Relaxed structures: Fm-3m K2Se(110) on I-42d CuInS2(110)

2 cells of K2Se(110) on 2 of CuInS2(110), with [001] along [1-10]; the film is strained by +2.8% and +1.8% in the plane and −1.7% along its normal. The learned potential PET-MAD placed the film on the substrate, for up to three pairs of terminations. DFT then relaxed up to 6 Å on each side of the interface, with the rest of the substrate held and the rest of the film rigid, and the same atoms of each slab alone.

The interface (24 Cu, 24 In, 28 K, 48 S and 14 Se atoms), relaxed in r2SCAN+rVV10:
138
Lattice="4.4591 6.3681 0 -9.0945 6.3681 0 0 0 53.76" pbc="T T F"
S 1.046 3.769 7.009
S -1.272 10.137 7.009
S -1.075 0.843 7.133
S -3.393 7.211 7.133
In -5.427 5.997 7.742
In 1.35 5.997 7.742
Cu -0.854 2.984 7.809
Cu -3.172 9.352 7.809
Cu -4.719 3.312 8.991
Cu 2.058 3.312 8.991
S -2.435 3.916 9.079
S -4.753 10.284 9.079
In -9.027 6.399 9.159
In -2.251 6.399 9.159
S -6.765 7.344 9.299
S 0.012 7.344 9.299
S -5.639 4.064 10.984
S 1.138 4.064 10.984
In -1.183 3.179 11.093
Cu -5.688 6.367 11.093
Cu 1.089 6.367 11.093
In -3.501 9.547 11.093
S -3.504 7.072 11.218
S 3.273 7.072 11.218
S -6.908 7.072 12.93
S -0.131 7.072 12.93
Cu 0 0 13.043
In -4.547 3.184 13.043
In 2.229 3.184 13.043
Cu -2.318 6.368 13.043
S -2.231 4.072 13.156
S -4.549 10.441 13.156
S -1.072 0.888 14.873
S -3.39 7.256 14.873
Cu -1.159 3.184 14.986
In -5.706 6.368 14.986
In 1.071 6.368 14.986
Cu -3.477 9.552 14.986
S 1.028 3.888 15.099
S -1.29 10.256 15.099
S -2.36 3.888 16.817
S -4.678 10.256 16.817
In 0 0 16.93
Cu -4.547 3.184 16.93
Cu 2.23 3.184 16.93
In -2.318 6.368 16.93
S -6.778 7.256 17.043
S -0.001 7.257 17.043
S -5.619 4.072 18.761
S 1.157 4.073 18.761
In -1.159 3.184 18.873
Cu -5.706 6.368 18.873
Cu 1.071 6.368 18.873
In -3.477 9.552 18.873
S -3.519 7.072 18.986
S 3.257 7.072 18.986
S -6.908 7.072 20.704
S -0.131 7.072 20.704
Cu 0 0 20.817
In -4.547 3.184 20.817
In 2.23 3.184 20.817
Cu -2.318 6.368 20.817
S -2.231 4.072 20.93
S -4.549 10.441 20.93
S -1.072 0.888 22.648
S -3.39 7.256 22.648
Cu -1.159 3.184 22.76
In -5.706 6.368 22.76
In 1.071 6.368 22.76
Cu -3.477 9.552 22.76
S 1.028 3.888 22.873
S -1.29 10.256 22.873
S -4.746 10.264 24.514
S -2.349 3.867 24.598
In 0.001 0.007 24.693
In -2.316 6.336 24.686
Cu -6.907 9.49 24.724
Cu -4.555 3.245 24.753
S -0.025 7.3 24.769
S -6.769 7.209 24.853
In -3.41 9.511 26.437
Cu 1.095 6.308 26.488
S 1.156 4.031 26.559
S -5.594 4.098 26.633
In -1.205 3.239 26.721
S -3.624 7.048 26.71
S 3.235 7.112 26.738
Cu -5.904 6.421 26.878
Cu -8.594 6.347 27.939
Cu -2.053 6.094 27.968
S 0.001 6.801 28.398
S -4.344 10.511 28.448
In 2.345 3.518 28.707
S -2.502 3.994 28.735
In -0.393 9.193 28.673
S -6.832 7.37 28.761
K 2.254 7.807 30.487
K -4.479 8.022 30.596
K -7.341 5.247 30.942
K -0.629 5.21 30.958
Se 2.521 4.633 31.073
Se -1.359 8.816 31.075
Se -1.438 3.354 33.58
K 4.074 6.531 33.576
Se -5.931 6.607 33.598
K -2.58 6.706 33.592
K 1.812 3.163 33.721
K -4.644 3.608 33.712
K -2.56 1.793 36.237
K -7.107 4.977 36.237
K -0.305 5.015 36.237
Se 3.072 4.998 36.239
K -4.852 8.199 36.237
Se -1.476 8.182 36.239
K -0.261 0.239 38.891
K -4.808 3.423 38.891
Se -1.432 3.406 38.893
K 1.943 3.385 38.891
Se -5.979 6.59 38.893
K -2.604 6.569 38.891
K -2.56 1.793 41.545
K -7.107 4.977 41.545
K -0.305 5.015 41.545
Se 3.072 4.998 41.548
K -4.852 8.199 41.545
Se -1.476 8.182 41.548
K -0.244 0.261 44.142
K -4.791 3.445 44.142
K 1.932 3.366 44.139
K -2.616 6.55 44.139
Se -1.434 3.406 44.261
Se -5.981 6.59 44.261
Se 3.074 4.994 46.656
Se -1.473 8.178 46.656
K -0.212 5.146 46.784
K 1.81 8.026 46.782
K -4.759 8.33 46.784
K -2.738 11.21 46.782

The strained slab of Fm-3m K2Se(110) alone (28 K and 14 Se atoms), relaxed in r2SCAN+rVV10:
42
Lattice="4.4591 6.3681 0 -9.0945 6.3681 0 0 0 28.8" pbc="T T F"
K -0.208 5.155 6.524
K 1.813 8.039 6.504
K -4.761 8.342 6.52
K -2.734 11.217 6.518
Se 3.073 5 6.648
Se -1.474 8.185 6.647
Se -1.431 3.408 9.038
Se -5.984 6.597 9.04
K -0.249 0.269 9.158
K 1.932 3.363 9.159
K -4.79 3.454 9.155
K -2.621 6.55 9.154
K -0.309 5.015 11.749
K -4.857 8.199 11.749
K 1.895 8.16 11.749
K -2.652 11.344 11.749
Se 3.067 4.998 11.751
Se -1.48 8.182 11.751
K -0.265 0.239 14.403
K -4.812 3.423 14.403
Se -1.436 3.406 14.405
K 1.939 3.384 14.403
Se -5.983 6.59 14.405
K -2.608 6.568 14.403
K -0.309 5.015 17.057
Se 3.067 4.998 17.06
K -4.857 8.199 17.057
Se -1.48 8.182 17.06
K 1.895 8.16 17.058
K -2.652 11.344 17.058
K -0.248 0.26 19.655
K -4.795 3.444 19.655
K 1.928 3.365 19.651
K -2.62 6.55 19.651
Se -1.438 3.406 19.773
Se -5.986 6.59 19.773
Se 3.07 4.993 22.168
Se -1.477 8.177 22.168
K -0.216 5.146 22.296
K 1.806 8.025 22.294
K -4.763 8.33 22.296
K -2.742 11.209 22.294
